Relaxed point defects in Cs2NaSbCl6 (Fm-3m)

Each is one defect in a periodic cell, named by the atoms that it adds and removes. Nearby atoms may have rearranged, and its site needn't be the most stable one. Unless it was free, the lattice is the bulk crystal's, which may come from another functional.

One Na vacancy (Cl72Cs24Na11Sb12, charge -1), relaxed in r2SCAN+rVV10:
119
Lattice="-10.6771 0 -10.6771 -10.6771 10.6771 0 10.6771 10.6771 -10.6771" pbc="T T T"
Cs -2.63 13.306 -18.725
Cl -5.338 16.013 -18.653
Cs -8.046 18.726 -18.724
Cl -0.002 10.674 -18.629
Sb 0 10.677 -16.08
Cl -5.338 7.977 -16.014
Cl -0.005 8.032 -16.044
Cl -8.04 10.676 -16.025
Na -5.336 10.68 -16.019
Cl -2.645 10.672 -16.043
Cl 2.644 10.675 -16.04
Cl -10.68 13.314 -16.02
Cl -0.002 13.322 -16.033
Cl -5.338 13.377 -16.018
Cl -13.378 16.018 -16.019
Na -10.674 16.019 -16.018
Cl -7.977 16.016 -16.016
Sb -5.334 16.021 -16.021
Cl -2.702 16.016 -16.016
Cl -5.339 18.653 -16.013
Cl -5.341 5.339 -13.377
Cs -2.645 8.033 -13.364
Cl -10.665 10.691 -13.385
Cl -0.02 10.66 -13.355
Cs -7.998 13.356 -13.356
Cl -5.339 16.018 -13.377
Cl -10.673 5.306 -13.322
Cs -13.338 8.015 -13.295
Cs -8.032 7.989 -13.322
Cs 2.66 8.06 -13.338
Cl -16.044 10.679 -13.322
Cl -5.33 10.672 -13.314
Cl 5.36 10.673 -13.322
Cs -13.364 13.321 -13.322
Cs -2.618 13.339 -13.338
Cs 2.631 13.31 -13.309
Cl -10.679 16.022 -13.314
Cl -0.001 16.04 -13.321
Cs -2.63 18.726 -13.309
Cl -10.673 2.722 -10.681
Cl -13.321 5.311 -10.678
Sb -10.677 5.271 -10.677
Cl -8.032 5.308 -10.681
Na -5.341 5.335 -10.674
Cl -2.637 5.329 -10.677
Sb 0 5.339 -10.677
Cl -16.035 8.032 -10.681
Cl -10.657 7.997 -10.695
Cl -5.346 8.04 -10.682
Cl -0.014 7.97 -10.662
Cl 5.366 8.032 -10.675
Cl -18.629 10.678 -10.677
Sb -16.08 10.677 -10.677
Cl -13.355 10.696 -10.697
Na -10.685 10.669 -10.669
Cl -7.97 10.688 -10.689
Sb -5.339 10.677 -10.677
Cl -2.708 10.666 -10.666
Na 0.008 10.685 -10.685
Cl 2.678 10.658 -10.657
Sb 5.403 10.677 -10.677
Cl 7.951 10.677 -10.677
Cl -16.043 13.322 -10.679
Cl -5.332 13.314 -10.672
Cl 5.358 13.322 -10.673
Cl -10.663 13.384 -10.693
Cl -0.02 13.357 -10.659
Cl -8.041 16.025 -10.676
Na -5.336 16.019 -10.68
Cl -2.645 16.046 -10.673
Cl 2.644 16.044 -10.676
Sb 0 16.084 -10.677
Cl -0.004 18.632 -10.672
Cs 8.051 8.055 -8.052
Cs 2.661 13.339 -8.059
Cs -8.047 2.628 -8.046
Cl -10.676 5.314 -8.033
Cl -5.338 5.336 -7.977
Cl 0.001 5.333 -8.04
Cs -13.308 8.044 -8.046
Cs -8.059 8.015 -8.016
Cs -2.68 7.998 -7.998
Cs 2.687 8.033 -8.032
Cl -16.037 10.681 -8.032
Cl -10.657 10.694 -7.999
Cl -5.347 10.681 -8.04
Cl -0.012 10.663 -7.97
Cl 5.367 10.675 -8.032
Cs -13.338 13.294 -8.016
Cs -8.033 13.321 -7.99
Cs -2.645 13.365 -8.032
Cl -5.337 16.015 -7.977
Cl -0.005 16.049 -8.032
Na -5.339 0 -5.339
Cl -5.339 2.701 -5.341
Na -10.678 5.338 -5.338
Cl -7.976 5.338 -5.338
Sb -5.344 5.333 -5.333
Cl -2.701 5.338 -5.339
Na -0.003 5.335 -5.336
Cl 2.701 5.336 -5.335
Sb 5.338 5.339 -5.339
Cl -10.676 8.032 -5.322
Cl -5.339 7.977 -5.336
Cl 0.002 8.04 -5.334
Cl -13.321 10.679 -5.315
Sb -10.677 10.677 -5.274
Cl -8.032 10.682 -5.311
Na -5.342 10.674 -5.335
Cl -2.637 10.678 -5.329
Sb 0 10.677 -5.339
Cl -10.673 13.322 -5.309
Cl -5.34 13.377 -5.339
Cl -5.339 5.341 -2.701
Cl -10.676 10.68 -2.725
Cs -2.632 2.628 -2.63
Cs -8.048 8.048 -2.629
Cs -8.052 13.299 -2.625
Na -5.339 5.338 0
